Relaxed structures from a DFT study of a free-standing (110) film of 7 cation layers cut from zinc blende (F-43m) ZnO; indexed on a 4.5 × 4.5 × 4.5 Å cell, bare

They can include metastable forms, forms that only their symmetry keeps from distorting, and reference structures, such as a clean host or a free molecule. Many lattices were held, and may come from another functional. Learned potentials proposed many of the starting structures, and made any amorphous part.

A film (7 O and 7 Zn atoms), relaxed in r2SCAN+rVV10:
14
Lattice="3.2141 0 0 0 4.5455 0 0 0 23.7" pbc="T T F"
O 1.612 3.461 7.019
Zn 0.005 4.349 7.257
O 0.003 1.174 8.638
Zn 1.61 2.294 8.587
O 1.608 3.436 10.233
Zn 0.001 0.028 10.26
O 3.214 1.175 11.85
Zn 1.606 2.316 11.85
Zn 3.212 0.029 13.44
O 1.605 3.437 13.467
O 3.209 1.175 15.063
Zn 1.602 2.296 15.113
Zn 3.206 4.351 16.443
O 1.599 3.462 16.681
